Relaxed surfaces of Fe4Ga2O9 (Cc)

Miller indices refer to the conventional cell with roughly a = 9.5 Å, b = 5.0 Å, c = 12.5 Å, beta = 93.9°. A slab's termination, or an adsorbate's site, needn't be the most stable one. Unless it was free, the lattice is the bulk crystal's, which may come from another functional.

A (010) slab with H added as an adsorbate (Fe24Ga12HO54, net moment 1 μB), relaxed in r2SCAN+U with the first 30 atoms held:
91
Lattice="9.554 0 0 -0.7921 12.4719 0 0 0 21.1727" pbc="T T F"
O 9.228 1.625 5.919
O 5.728 5.832 5.879
O 2.205 10.045 5.935
O 4.036 0.468 6.108
O 4.887 2.852 6.117
O 1.407 7.024 6.14
O 6.583 8.754 6.121
O 7.442 11.167 6.093
O 0.584 4.608 6.151
Fe 9.399 0.037 6.779
Fe 3.202 2.116 6.84
Fe 8.999 3.204 6.771
Fe 5.981 4.27 6.774
Ga 5.536 7.376 6.81
Fe 2.484 8.448 6.783
Ga 2.149 11.62 6.826
Ga 5.66 1.265 6.922
Ga 2.203 5.446 6.928
Fe -0.279 6.231 6.898
Fe 8.284 9.549 6.877
Fe 5.804 10.398 6.862
O 1.799 0.773 7.426
O 7.081 2.452 7.452
O 7.858 4.969 7.475
O 3.637 6.645 7.455
O 4.388 9.14 7.453
O 0.103 10.789 7.493
O 2.704 3.782 7.694
O 8.758 7.889 7.705
O 5.333 12.083 7.73
O 4.397 1.663 8.466
O 0.95 5.838 8.493
O 7.046 9.999 8.477
O 8.774 0.376 8.623
O 0.071 2.852 8.603
O 5.346 4.562 8.607
O 6.178 7.053 8.592
O 2.686 11.233 8.605
O 1.853 8.672 8.651
Ga 1.052 1.205 9.152
Fe 7.822 2.093 9.227
Ga 7.121 5.381 9.214
Fe 4.368 6.273 9.241
Fe 0.897 10.381 9.208
Fe 3.662 9.511 9.279
Fe 4.047 3.34 9.402
Fe 7.447 8.302 9.418
Ga 6.733 11.631 9.436
Fe 3.968 12.461 9.395
Fe 1.252 4.166 9.491
Ga 0.686 7.408 9.54
O 2.232 2.455 10.026
O 6.549 0.833 10.056
O 3.072 5.013 10.058
O 8.37 6.595 10.054
O -0.291 9.078 10.08
O 4.965 10.803 10.062
O 7.379 3.746 10.208
O 4.06 7.906 10.195
O 0.56 12.092 10.166
O 9.119 1.639 10.995
O 5.716 5.874 10.957
O 2.324 10.072 10.953
O 0.4 4.477 11.132
O 4.083 0.406 11.209
O 4.737 2.933 11.227
O 6.705 8.71 11.182
O 7.442 11.236 11.217
O 1.329 6.902 11.287
Ga 5.809 1.278 11.748
Ga 1.826 11.702 11.723
Fe -0.649 12.47 11.748
Fe 8.625 3.298 11.799
Fe 6.18 4.224 11.83
Ga 2.589 5.472 11.85
Ga 5.196 7.548 11.759
Fe 5.662 10.429 11.821
Fe 2.828 2.284 11.883
Fe 8.991 6.261 11.897
Fe 8.62 9.422 11.898
Fe 2.7 8.433 11.988
O 1.833 0.799 12.523
O 0.179 10.859 12.516
O 6.908 2.522 12.577
O 7.819 4.923 12.606
O 3.657 6.754 12.615
O 4.642 9.162 12.647
O 2.54 3.879 12.721
O 8.803 7.856 12.767
O 5.307 12.177 12.824
H 5.805 12.368 13.626

A (010) slab with H added as an adsorbate (Fe24Ga12HO54, net moment 1 μB), relaxed in r2SCAN+U with the first 30 atoms held:
91
Lattice="9.554 0 0 -0.7921 12.4719 0 0 0 21.1727" pbc="T T F"
O 9.228 1.625 5.919
O 5.728 5.832 5.879
O 2.205 10.045 5.935
O 4.036 0.468 6.108
O 4.887 2.852 6.117
O 1.407 7.024 6.14
O 6.583 8.754 6.121
O 7.442 11.167 6.093
O 0.584 4.608 6.151
Fe 9.399 0.037 6.779
Fe 3.202 2.116 6.84
Fe 8.999 3.204 6.771
Fe 5.981 4.27 6.774
Ga 5.536 7.376 6.81
Fe 2.484 8.448 6.783
Ga 2.149 11.62 6.826
Ga 5.66 1.265 6.922
Ga 2.203 5.446 6.928
Fe -0.279 6.231 6.898
Fe 8.284 9.549 6.877
Fe 5.804 10.398 6.862
O 1.799 0.773 7.426
O 7.081 2.452 7.452
O 7.858 4.969 7.475
O 3.637 6.645 7.455
O 4.388 9.14 7.453
O 0.103 10.789 7.493
O 2.704 3.782 7.694
O 8.758 7.889 7.705
O 5.333 12.083 7.73
O 4.401 1.656 8.467
O 0.957 5.84 8.491
O 7.047 9.994 8.469
O 8.771 0.361 8.636
O 0.082 2.855 8.6
O 5.35 4.553 8.61
O 6.157 7.052 8.6
O 1.845 8.686 8.637
O 2.681 11.231 8.613
Ga 1.049 1.194 9.164
Fe 7.828 2.076 9.227
Ga 7.129 5.387 9.212
Fe 4.36 6.251 9.234
Fe 0.886 10.382 9.199
Fe 3.701 9.554 9.251
Fe 4.068 3.315 9.417
Fe 7.421 8.314 9.43
Fe 3.986 12.451 9.417
Fe 1.278 4.157 9.459
Ga 0.646 7.441 9.491
Ga 6.72 11.594 9.491
O 2.244 2.447 10.029
O 8.389 6.602 10.041
O 4.973 10.804 10.035
O 6.556 0.844 10.077
O 3.08 4.991 10.053
O -0.323 9.107 10.073
O 7.434 3.761 10.201
O 3.998 7.892 10.212
O 0.57 12.079 10.175
O 5.725 5.849 10.938
O 9.166 1.667 10.98
O 2.316 10.017 10.975
O 4.072 0.392 11.229
O 4.776 2.919 11.23
O 0.511 4.558 11.171
O 1.385 7.014 11.245
O 6.689 8.644 11.183
O 7.439 11.25 11.248
Ga 1.817 11.671 11.737
Ga 5.837 1.293 11.772
Fe 8.689 3.33 11.78
Fe 6.226 4.214 11.823
Ga 2.522 5.372 11.838
Ga 5.259 7.507 11.75
Fe 2.807 8.344 11.844
Fe -0.655 12.469 11.755
Fe 2.852 2.218 11.885
Fe 9.01 6.31 11.887
Fe 8.56 9.456 11.892
Fe 5.601 10.479 12.007
O 1.823 0.774 12.539
O 0.183 10.844 12.515
O 6.98 2.551 12.562
O 7.858 4.957 12.58
O 3.626 6.671 12.554
O 4.47 9.043 12.607
O 2.574 3.8 12.747
O 8.817 7.886 12.761
O 5.288 12.301 12.944
H 6.635 0.07 13.692

A (010) slab with H added as an adsorbate (Fe24Ga12HO54, net moment 1 μB), relaxed in r2SCAN+U with the first 30 atoms held:
91
Lattice="9.554 0 0 -0.7921 12.4719 0 0 0 21.1727" pbc="T T F"
O 9.228 1.625 5.919
O 5.728 5.832 5.879
O 2.205 10.045 5.935
O 4.036 0.468 6.108
O 4.887 2.852 6.117
O 1.407 7.024 6.14
O 6.583 8.754 6.121
O 7.442 11.167 6.093
O 0.584 4.608 6.151
Fe 9.399 0.037 6.779
Fe 3.202 2.116 6.84
Fe 8.999 3.204 6.771
Fe 5.981 4.27 6.774
Ga 5.536 7.376 6.81
Fe 2.484 8.448 6.783
Ga 2.149 11.62 6.826
Ga 5.66 1.265 6.922
Ga 2.203 5.446 6.928
Fe -0.279 6.231 6.898
Fe 8.284 9.549 6.877
Fe 5.804 10.398 6.862
O 1.799 0.773 7.426
O 7.081 2.452 7.452
O 7.858 4.969 7.475
O 3.637 6.645 7.455
O 4.388 9.14 7.453
O 0.103 10.789 7.493
O 2.704 3.782 7.694
O 8.758 7.889 7.705
O 5.333 12.083 7.73
O 4.4 1.67 8.454
O 0.938 5.845 8.494
O 7.013 10.036 8.456
O 8.803 0.405 8.625
O 0.073 2.87 8.616
O 5.34 4.548 8.612
O 6.102 7.027 8.605
O 1.837 8.706 8.65
O 2.679 11.244 8.638
Ga 1.046 1.203 9.155
Fe 7.816 2.118 9.224
Ga 7.116 5.425 9.191
Fe 4.357 6.27 9.248
Fe 3.685 9.538 9.204
Fe 0.851 10.375 9.223
Fe 4.828 0.01 9.359
Fe 4.054 3.336 9.42
Ga 6.765 11.633 9.441
Fe 1.259 4.175 9.475
Ga 0.557 7.46 9.464
Fe 7.375 8.376 9.494
O 2.217 2.443 10.049
O 6.591 0.835 10.052
O 3.049 5.008 10.057
O 8.345 6.611 10.07
O -0.304 9.126 10.142
O 4.923 10.785 10.074
O 7.412 3.781 10.196
O 3.954 7.923 10.237
O 0.548 12.081 10.218
O 5.661 5.885 10.994
O 4.141 0.519 11.138
O 9.153 1.658 11.054
O 2.157 10.085 11.083
O 7.478 11.228 11.133
O 4.723 2.996 11.215
O 0.481 4.552 11.192
O 1.358 7.006 11.213
O 6.562 8.736 11.471
Ga 1.985 11.833 11.573
Fe 8.636 3.327 11.813
Fe 6.16 4.193 11.788
Ga 2.484 5.388 11.836
Ga 5.145 7.511 11.823
Fe 2.691 8.364 11.833
Fe -0.704 12.467 11.769
Ga 5.98 1.105 11.856
Fe 2.885 2.249 11.891
Fe 8.987 6.25 11.882
Fe 8.409 9.303 11.9
Fe 5.506 10.464 11.916
O 6.928 2.528 12.544
O 1.892 0.655 12.562
O 7.806 4.926 12.591
O 3.539 6.711 12.606
O 4.3 9.131 12.586
O 2.533 3.806 12.754
O 8.86 7.81 12.799
O 5.331 12.044 12.807
O -0.339 10.83 12.888
H 0.111 10.823 13.737

A (010) slab with H added as an adsorbate (Fe24Ga12HO54, net moment 1 μB), relaxed in r2SCAN+U with the first 30 atoms held:
91
Lattice="9.554 0 0 -0.7921 12.4719 0 0 0 21.1727" pbc="T T F"
O 9.228 1.625 5.919
O 5.728 5.832 5.879
O 2.205 10.045 5.935
O 4.036 0.468 6.108
O 4.887 2.852 6.117
O 1.407 7.024 6.14
O 6.583 8.754 6.121
O 7.442 11.167 6.093
O 0.584 4.608 6.151
Fe 9.399 0.037 6.779
Fe 3.202 2.116 6.84
Fe 8.999 3.204 6.771
Fe 5.981 4.27 6.774
Ga 5.536 7.376 6.81
Fe 2.484 8.448 6.783
Ga 2.149 11.62 6.826
Ga 5.66 1.265 6.922
Ga 2.203 5.446 6.928
Fe -0.279 6.231 6.898
Fe 8.284 9.549 6.877
Fe 5.804 10.398 6.862
O 1.799 0.773 7.426
O 7.081 2.452 7.452
O 7.858 4.969 7.475
O 3.637 6.645 7.455
O 4.388 9.14 7.453
O 0.103 10.789 7.493
O 2.704 3.782 7.694
O 8.758 7.889 7.705
O 5.333 12.083 7.73
O 4.42 1.661 8.46
O 0.959 5.842 8.492
O 7.044 9.984 8.472
O 8.799 0.341 8.624
O 0.095 2.862 8.576
O 5.346 4.555 8.606
O 6.151 7.054 8.599
O 2.703 11.216 8.623
O 1.853 8.691 8.655
Fe 7.851 2.069 9.224
Ga 7.118 5.366 9.216
Fe 4.355 6.235 9.232
Fe 3.693 9.534 9.223
Fe 0.871 10.386 9.2
Ga 1.018 1.173 9.253
Fe 4.076 3.303 9.442
Fe 1.289 4.136 9.445
Fe 7.436 8.285 9.395
Fe 4.041 12.465 9.371
Ga 0.666 7.423 9.512
Ga 6.802 11.587 9.503
O 2.264 2.443 10.044
O 8.381 6.585 10.038
O 6.617 0.785 10.069
O 3.075 5 10.053
O -0.314 9.074 10.09
O 4.965 10.762 10.061
O 7.431 3.739 10.185
O 3.989 7.887 10.213
O 0.601 12.025 10.209
O 9.241 1.691 10.874
O 5.736 5.823 10.931
O 2.271 10.04 11.093
O 4.143 0.458 11.151
O 4.762 2.957 11.228
O 0.513 4.564 11.162
O 6.671 8.631 11.186
O 7.474 11.12 11.225
O 1.392 7.017 11.26
Ga 1.92 11.784 11.62
Ga 5.253 7.453 11.748
Fe 8.703 3.275 11.756
Fe 6.211 4.125 11.797
Ga 2.515 5.363 11.838
Fe 2.809 8.341 11.844
Ga 5.974 1.065 11.857
Fe 2.905 2.22 11.903
Fe 8.99 6.22 11.876
Fe 8.489 9.325 11.876
Fe 5.586 10.463 11.892
Fe -0.72 12.464 11.915
O 6.997 2.46 12.516
O 1.931 0.698 12.584
O 7.844 4.88 12.574
O 3.624 6.673 12.561
O 4.513 9.04 12.571
O 2.556 3.795 12.755
O 8.77 7.788 12.775
O 0.015 10.666 12.821
O 5.333 12.01 12.817
H 0.157 10.55 13.766

A (010) slab with H added as an adsorbate (Fe24Ga12HO54, net moment 1 μB), relaxed in r2SCAN+U with the first 30 atoms held:
91
Lattice="9.554 0 0 -0.7921 12.4719 0 0 0 21.1727" pbc="T T F"
O 9.228 1.625 5.919
O 5.728 5.832 5.879
O 2.205 10.045 5.935
O 4.036 0.468 6.108
O 4.887 2.852 6.117
O 1.407 7.024 6.14
O 6.583 8.754 6.121
O 7.442 11.167 6.093
O 0.584 4.608 6.151
Fe 9.399 0.037 6.779
Fe 3.202 2.116 6.84
Fe 8.999 3.204 6.771
Fe 5.981 4.27 6.774
Ga 5.536 7.376 6.81
Fe 2.484 8.448 6.783
Ga 2.149 11.62 6.826
Ga 5.66 1.265 6.922
Ga 2.203 5.446 6.928
Fe -0.279 6.231 6.898
Fe 8.284 9.549 6.877
Fe 5.804 10.398 6.862
O 1.799 0.773 7.426
O 7.081 2.452 7.452
O 7.858 4.969 7.475
O 3.637 6.645 7.455
O 4.388 9.14 7.453
O 0.103 10.789 7.493
O 2.704 3.782 7.694
O 8.758 7.889 7.705
O 5.333 12.083 7.73
O 4.404 1.658 8.463
O 0.959 5.838 8.486
O 7.04 9.989 8.474
O 8.785 0.367 8.625
O 0.078 2.845 8.594
O 5.351 4.561 8.606
O 6.152 7.064 8.601
O 2.691 11.234 8.617
O 1.837 8.678 8.652
Ga 1.054 1.197 9.165
Fe 7.822 2.085 9.235
Ga 7.15 5.396 9.236
Fe 4.363 6.236 9.231
Fe 3.68 9.54 9.228
Fe 0.896 10.388 9.192
Fe 4.772 0.013 9.429
Fe 4.066 3.325 9.424
Fe 7.432 8.29 9.424
Ga 6.734 11.62 9.437
Fe 1.274 4.147 9.451
Ga 0.626 7.401 9.528
O 2.249 2.442 10.026
O 8.396 6.63 10.035
O 6.568 0.805 10.069
O 3.063 5.017 10.054
O -0.316 9.122 10.083
O 4.963 10.779 10.059
O 7.429 3.753 10.195
O 4.012 7.893 10.204
O 0.578 12.081 10.183
O 5.748 5.842 10.932
O 9.148 1.658 10.973
O 2.322 10.028 10.992
O 0.509 4.51 11.143
O 4.087 0.411 11.232
O 4.738 2.955 11.201
O 6.707 8.68 11.234
O 7.485 11.216 11.188
O 1.36 7.055 11.288
Ga 5.265 7.468 11.746
Ga 1.84 11.698 11.73
Fe 0.157 0.053 11.78
Fe 8.683 3.341 11.791
Fe 6.188 4.128 11.808
Ga 2.47 5.382 11.836
Fe 2.816 8.336 11.807
Fe 8.553 9.597 11.809
Ga 5.955 1.055 11.881
Fe 2.896 2.252 11.88
Fe 5.577 10.451 11.884
Fe 8.995 6.275 12.034
O 1.843 0.795 12.53
O 6.939 2.464 12.534
O 3.615 6.679 12.546
O 0.196 10.862 12.539
O 7.81 4.858 12.626
O 4.502 9.044 12.569
O 2.563 3.818 12.757
O 5.365 11.989 12.82
O 8.763 8.064 12.985
H -0.298 8.244 13.791

A (010) slab with H added as an adsorbate (Fe24Ga12HO54, net moment 1 μB), relaxed in r2SCAN+U with the first 30 atoms held:
91
Lattice="9.554 0 0 -0.7921 12.4719 0 0 0 21.1727" pbc="T T F"
O 9.228 1.625 5.919
O 5.728 5.832 5.879
O 2.205 10.045 5.935
O 4.036 0.468 6.108
O 4.887 2.852 6.117
O 1.407 7.024 6.14
O 6.583 8.754 6.121
O 7.442 11.167 6.093
O 0.584 4.608 6.151
Fe 9.399 0.037 6.779
Fe 3.202 2.116 6.84
Fe 8.999 3.204 6.771
Fe 5.981 4.27 6.774
Ga 5.536 7.376 6.81
Fe 2.484 8.448 6.783
Ga 2.149 11.62 6.826
Ga 5.66 1.265 6.922
Ga 2.203 5.446 6.928
Fe -0.279 6.231 6.898
Fe 8.284 9.549 6.877
Fe 5.804 10.398 6.862
O 1.799 0.773 7.426
O 7.081 2.452 7.452
O 7.858 4.969 7.475
O 3.637 6.645 7.455
O 4.388 9.14 7.453
O 0.103 10.789 7.493
O 2.704 3.782 7.694
O 8.758 7.889 7.705
O 5.333 12.083 7.73
O 4.396 1.66 8.467
O 0.942 5.851 8.498
O 7.032 9.99 8.47
O 8.783 0.38 8.614
O 0.068 2.857 8.602
O 5.336 4.574 8.594
O 6.166 7.079 8.612
O 1.864 8.698 8.636
O 2.697 11.247 8.619
Ga 1.049 1.196 9.167
Fe 7.811 2.077 9.227
Ga 7.102 5.394 9.205
Fe 4.359 6.264 9.229
Fe 3.686 9.563 9.23
Fe 0.872 10.387 9.223
Fe 4.773 0.017 9.444
Fe 4.033 3.339 9.396
Ga 6.742 11.624 9.436
Fe 1.253 4.16 9.463
Ga 0.657 7.456 9.492
Fe 7.454 8.348 9.483
O 2.223 2.467 10.024
O 3.037 5.045 10.041
O 6.555 0.82 10.077
O 8.365 6.586 10.065
O -0.31 9.063 10.057
O 4.971 10.785 10.071
O 7.388 3.744 10.19
O 3.991 7.905 10.212
O 0.593 12.093 10.179
O 5.708 5.842 10.931
O 9.128 1.636 10.98
O 2.305 10.043 10.977
O 0.417 4.502 11.145
O 7.498 11.224 11.135
O 4.67 3.03 11.176
O 4.124 0.419 11.278
O 1.359 7.006 11.279
O 6.703 8.64 11.269
Ga 5.251 7.492 11.744
Fe 8.603 3.25 11.797
Fe 6.125 4.126 11.756
Ga 2.574 5.432 11.844
Fe 9.013 6.115 11.816
Fe 2.813 8.393 11.826
Ga 1.834 11.721 11.77
Fe -0.663 12.447 11.768
Ga 5.976 0.982 11.911
Fe 2.866 2.292 11.884
Fe 5.681 10.435 11.879
Fe 8.651 9.452 12.018
O 1.833 0.852 12.505
O 6.869 2.476 12.532
O 4.491 9.097 12.549
O 7.795 4.888 12.585
O 3.647 6.734 12.58
O 0.241 10.916 12.574
O 2.522 3.877 12.75
O 5.467 11.957 12.862
O 8.833 7.668 12.99
H 8.295 7.496 13.77

A (010) slab with H added as an adsorbate (Fe24Ga12HO54, net moment 1 μB), relaxed in r2SCAN+U with the first 30 atoms held:
91
Lattice="9.554 0 0 -0.7921 12.4719 0 0 0 21.1727" pbc="T T F"
O 9.228 1.625 5.919
O 5.728 5.832 5.879
O 2.205 10.045 5.935
O 4.036 0.468 6.108
O 4.887 2.852 6.117
O 1.407 7.024 6.14
O 6.583 8.754 6.121
O 7.442 11.167 6.093
O 0.584 4.608 6.151
Fe 9.399 0.037 6.779
Fe 3.202 2.116 6.84
Fe 8.999 3.204 6.771
Fe 5.981 4.27 6.774
Ga 5.536 7.376 6.81
Fe 2.484 8.448 6.783
Ga 2.149 11.62 6.826
Ga 5.66 1.265 6.922
Ga 2.203 5.446 6.928
Fe -0.279 6.231 6.898
Fe 8.284 9.549 6.877
Fe 5.804 10.398 6.862
O 1.799 0.773 7.426
O 7.081 2.452 7.452
O 7.858 4.969 7.475
O 3.637 6.645 7.455
O 4.388 9.14 7.453
O 0.103 10.789 7.493
O 2.704 3.782 7.694
O 8.758 7.889 7.705
O 5.333 12.083 7.73
O 4.417 1.666 8.456
O 0.954 5.848 8.489
O 7.034 9.979 8.462
O 8.81 0.347 8.626
O 0.087 2.856 8.586
O 5.339 4.561 8.6
O 6.147 7.062 8.598
O 2.696 11.211 8.636
O 1.853 8.704 8.669
Ga 1.03 1.175 9.247
Fe 7.847 2.07 9.223
Ga 7.109 5.367 9.217
Fe 4.353 6.242 9.239
Fe 3.7 9.526 9.2
Fe 0.855 10.395 9.22
Fe 4.052 3.316 9.433
Fe 7.439 8.285 9.401
Fe 4.055 12.467 9.355
Fe 1.272 4.146 9.453
Ga 0.666 7.425 9.522
Ga 6.809 11.586 9.486
O 3.051 5.021 10.045
O 8.377 6.584 10.036
O 6.63 0.777 10.064
O 2.25 2.453 10.054
O -0.322 9.075 10.098
O 4.934 10.751 10.059
O 7.415 3.733 10.182
O 3.975 7.903 10.217
O 0.618 12.048 10.223
O 9.233 1.675 10.925
O 5.726 5.831 10.915
O 4.202 0.502 11.127
O 0.469 4.562 11.145
O 4.699 3.041 11.228
O 6.673 8.604 11.197
O 2.179 10.067 11.217
O 7.434 11.086 11.178
O 1.401 7.013 11.263
Ga 1.983 11.86 11.597
Fe 8.678 3.282 11.765
Fe 6.181 4.123 11.786
Ga 2.518 5.394 11.837
Ga 5.242 7.452 11.752
Fe 0.053 0.022 11.927
Ga 6.009 1.012 11.872
Fe 2.899 2.268 11.927
Fe 8.978 6.211 11.876
Fe 2.807 8.367 11.863
Fe 8.461 9.323 11.902
Fe 5.602 10.451 11.878
O 6.953 2.454 12.508
O 2.014 0.709 12.624
O 7.816 4.877 12.574
O 3.632 6.686 12.572
O 4.513 9.046 12.568
O 2.493 3.836 12.765
O 8.804 7.783 12.771
O 5.332 11.973 12.839
O -0.342 10.767 12.96
H 0.114 10.659 13.798

A (010) slab with H added as an adsorbate (Fe24Ga12HO54, net moment 1 μB), relaxed in r2SCAN+U with the first 30 atoms held:
91
Lattice="9.554 0 0 -0.7921 12.4719 0 0 0 21.1727" pbc="T T F"
O 9.228 1.625 5.919
O 5.728 5.832 5.879
O 2.205 10.045 5.935
O 4.036 0.468 6.108
O 4.887 2.852 6.117
O 1.407 7.024 6.14
O 6.583 8.754 6.121
O 7.442 11.167 6.093
O 0.584 4.608 6.151
Fe 9.399 0.037 6.779
Fe 3.202 2.116 6.84
Fe 8.999 3.204 6.771
Fe 5.981 4.27 6.774
Ga 5.536 7.376 6.81
Fe 2.484 8.448 6.783
Ga 2.149 11.62 6.826
Ga 5.66 1.265 6.922
Ga 2.203 5.446 6.928
Fe -0.279 6.231 6.898
Fe 8.284 9.549 6.877
Fe 5.804 10.398 6.862
O 1.799 0.773 7.426
O 7.081 2.452 7.452
O 7.858 4.969 7.475
O 3.637 6.645 7.455
O 4.388 9.14 7.453
O 0.103 10.789 7.493
O 2.704 3.782 7.694
O 8.758 7.889 7.705
O 5.333 12.083 7.73
O 4.405 1.669 8.457
O 0.938 5.85 8.493
O 7.023 9.996 8.461
O 8.814 0.384 8.626
O 0.072 2.856 8.61
O 5.335 4.573 8.595
O 6.148 7.082 8.608
O 2.684 11.239 8.649
O 1.852 8.707 8.658
Ga 1.054 1.193 9.167
Fe 7.822 2.098 9.222
Ga 7.107 5.407 9.212
Fe 4.353 6.266 9.244
Fe 3.692 9.535 9.202
Fe 0.835 10.36 9.229
Fe 4.839 0.009 9.364
Fe 4.032 3.348 9.402
Ga 6.781 11.612 9.442
Fe 1.241 4.172 9.478
Ga 0.613 7.441 9.513
Fe 7.436 8.346 9.505
O 2.22 2.444 10.043
O 3.024 5.033 10.04
O 6.609 0.803 10.053
O 8.353 6.601 10.063
O -0.338 9.079 10.072
O 4.939 10.772 10.067
O 7.401 3.75 10.184
O 3.943 7.909 10.22
O 0.582 12.072 10.227
O 5.69 5.847 10.925
O 9.16 1.646 11.046
O 7.51 11.212 11.121
O 4.209 0.515 11.174
O 4.653 3.074 11.191
O 0.446 4.543 11.169
O 6.593 8.648 11.227
O 2.157 10.075 11.163
O 1.37 7.015 11.257
Ga 2.022 11.842 11.591
Fe 8.628 3.315 11.802
Fe 6.133 4.134 11.777
Ga 2.485 5.402 11.834
Ga 5.197 7.465 11.769
Fe -0.684 12.464 11.778
Ga 6.045 0.971 11.889
Fe 2.892 2.282 11.892
Fe 8.944 6.237 11.923
Fe 2.753 8.36 11.856
Fe 5.629 10.392 11.874
Fe 8.479 9.33 12.068
O 1.934 0.688 12.547
O 6.885 2.462 12.52
O 7.764 4.858 12.59
O 3.595 6.689 12.58
O 4.43 9.072 12.566
O 2.488 3.829 12.755
O 5.404 11.925 12.829
O 8.764 7.709 12.9
O -0.387 10.965 13.019
H 0.057 11.033 13.867

A (010) slab with H added as an adsorbate (Fe24Ga12HO54, net moment 1 μB), relaxed in r2SCAN+U with the first 30 atoms held:
91
Lattice="9.554 0 0 -0.7921 12.4719 0 0 0 21.1727" pbc="T T F"
O 9.228 1.625 5.919
O 5.728 5.832 5.879
O 2.205 10.045 5.935
O 4.036 0.468 6.108
O 4.887 2.852 6.117
O 1.407 7.024 6.14
O 6.583 8.754 6.121
O 7.442 11.167 6.093
O 0.584 4.608 6.151
Fe 9.399 0.037 6.779
Fe 3.202 2.116 6.84
Fe 8.999 3.204 6.771
Fe 5.981 4.27 6.774
Ga 5.536 7.376 6.81
Fe 2.484 8.448 6.783
Ga 2.149 11.62 6.826
Ga 5.66 1.265 6.922
Ga 2.203 5.446 6.928
Fe -0.279 6.231 6.898
Fe 8.284 9.549 6.877
Fe 5.804 10.398 6.862
O 1.799 0.773 7.426
O 7.081 2.452 7.452
O 7.858 4.969 7.475
O 3.637 6.645 7.455
O 4.388 9.14 7.453
O 0.103 10.789 7.493
O 2.704 3.782 7.694
O 8.758 7.889 7.705
O 5.333 12.083 7.73
O 4.393 1.667 8.469
O 0.95 5.896 8.477
O 7.021 9.991 8.473
O 8.768 0.352 8.632
O 0.053 2.793 8.602
O 5.353 4.559 8.622
O 6.152 7.064 8.61
O 1.841 8.726 8.626
O 2.682 11.252 8.62
Ga 1.049 1.2 9.152
Fe 7.831 2.091 9.231
Ga 7.137 5.394 9.198
Fe 4.348 6.249 9.246
Fe 3.667 9.552 9.225
Fe 0.871 10.407 9.202
Fe 4.761 0.019 9.431
Fe 4.016 3.343 9.401
Fe 1.249 4.171 9.438
Ga 0.612 7.472 9.447
Fe 7.398 8.325 9.452
Ga 6.724 11.617 9.452
O 6.558 0.832 10.07
O 2.24 2.412 10.072
O 3.095 5.008 10.1
O 8.358 6.613 10.061
O -0.352 9.128 10.059
O 4.942 10.798 10.065
O 7.468 3.786 10.211
O 3.982 7.905 10.215
O 0.536 12.091 10.188
O 9.128 1.686 11.039
O 5.68 5.866 10.964
O 2.286 10.026 10.977
O 4.01 0.388 11.215
O 4.783 2.873 11.214
O 1.35 7.105 11.183
O 6.655 8.699 11.229
O 7.442 11.215 11.206
O 0.589 4.647 11.508
Fe 0.094 0.013 11.766
Fe 2.964 2.073 11.794
Fe 8.684 3.363 11.842
Fe 6.192 4.177 11.766
Ga 2.38 5.421 11.791
Ga 5.215 7.503 11.759
Fe 2.757 8.348 11.814
Ga 1.775 11.657 11.753
Ga 5.995 1.152 11.864
Fe 8.962 6.312 11.916
Fe 8.581 9.457 11.896
Fe 5.558 10.495 11.897
O 0.158 10.867 12.535
O 1.825 0.791 12.552
O 6.976 2.554 12.583
O 7.762 4.978 12.582
O 3.518 6.678 12.577
O 4.462 9.069 12.572
O 2.736 3.805 12.83
O 8.817 7.9 12.784
O 5.315 12.072 12.79
H 3.31 3.964 13.586

A (010) slab with H added as an adsorbate (Fe24Ga12HO54, net moment 1 μB), relaxed in r2SCAN+U with the first 30 atoms held:
91
Lattice="9.554 0 0 -0.7921 12.4719 0 0 0 21.1727" pbc="T T F"
O 9.228 1.625 5.919
O 5.728 5.832 5.879
O 2.205 10.045 5.935
O 4.036 0.468 6.108
O 4.887 2.852 6.117
O 1.407 7.024 6.14
O 6.583 8.754 6.121
O 7.442 11.167 6.093
O 0.584 4.608 6.151
Fe 9.399 0.037 6.779
Fe 3.202 2.116 6.84
Fe 8.999 3.204 6.771
Fe 5.981 4.27 6.774
Ga 5.536 7.376 6.81
Fe 2.484 8.448 6.783
Ga 2.149 11.62 6.826
Ga 5.66 1.265 6.922
Ga 2.203 5.446 6.928
Fe -0.279 6.231 6.898
Fe 8.284 9.549 6.877
Fe 5.804 10.398 6.862
O 1.799 0.773 7.426
O 7.081 2.452 7.452
O 7.858 4.969 7.475
O 3.637 6.645 7.455
O 4.388 9.14 7.453
O 0.103 10.789 7.493
O 2.704 3.782 7.694
O 8.758 7.889 7.705
O 5.333 12.083 7.73
O 4.405 1.659 8.466
O 0.963 5.837 8.496
O 7.025 10.002 8.472
O 8.766 0.378 8.61
O 0.114 2.856 8.579
O 5.374 4.544 8.629
O 6.158 7.061 8.602
O 1.831 8.692 8.624
O 2.671 11.228 8.615
Ga 1.022 1.186 9.169
Fe 7.835 2.109 9.243
Ga 7.144 5.379 9.246
Fe 4.386 6.24 9.238
Fe 3.66 9.54 9.225
Fe 0.866 10.393 9.196
Fe 1.331 4.131 9.411
Fe 7.401 8.329 9.442
Ga 6.704 11.642 9.433
Fe 4.732 0.006 9.452
Fe 4.158 3.285 9.486
Ga 0.604 7.456 9.452
O 2.266 2.425 10.026
O 6.545 0.844 10.06
O 3.138 4.954 10.066
O 8.386 6.63 10.052
O -0.352 9.127 10.057
O 4.925 10.796 10.054
O 7.527 3.785 10.183
O 3.981 7.889 10.206
O 0.497 12.061 10.178
O 9.162 1.684 10.929
O 5.745 5.89 10.955
O 2.26 9.985 10.977
O 3.885 0.326 11.153
O 0.689 4.547 11.209
O 1.357 7.064 11.2
O 6.658 8.725 11.207
O 7.401 11.249 11.206
O 4.772 2.738 11.29
Ga 5.247 7.514 11.738
Ga 1.719 11.622 11.742
Fe 0.063 0.038 11.759
Fe 2.93 2.033 11.787
Fe 8.676 3.396 11.787
Ga 2.421 5.409 11.753
Fe 2.78 8.34 11.823
Ga 6.039 1.246 11.863
Fe 6.194 4.247 11.947
Fe 9.03 6.373 11.912
Fe 8.549 9.485 11.88
Fe 5.53 10.543 11.891
O 1.761 0.804 12.543
O 0.125 10.883 12.537
O 7.077 2.566 12.607
O 3.548 6.66 12.555
O 4.473 9.074 12.559
O 8.039 5.001 12.664
O 5.226 12.134 12.741
O 2.684 3.81 12.806
O 8.821 7.953 12.782
H 3.278 3.964 13.55
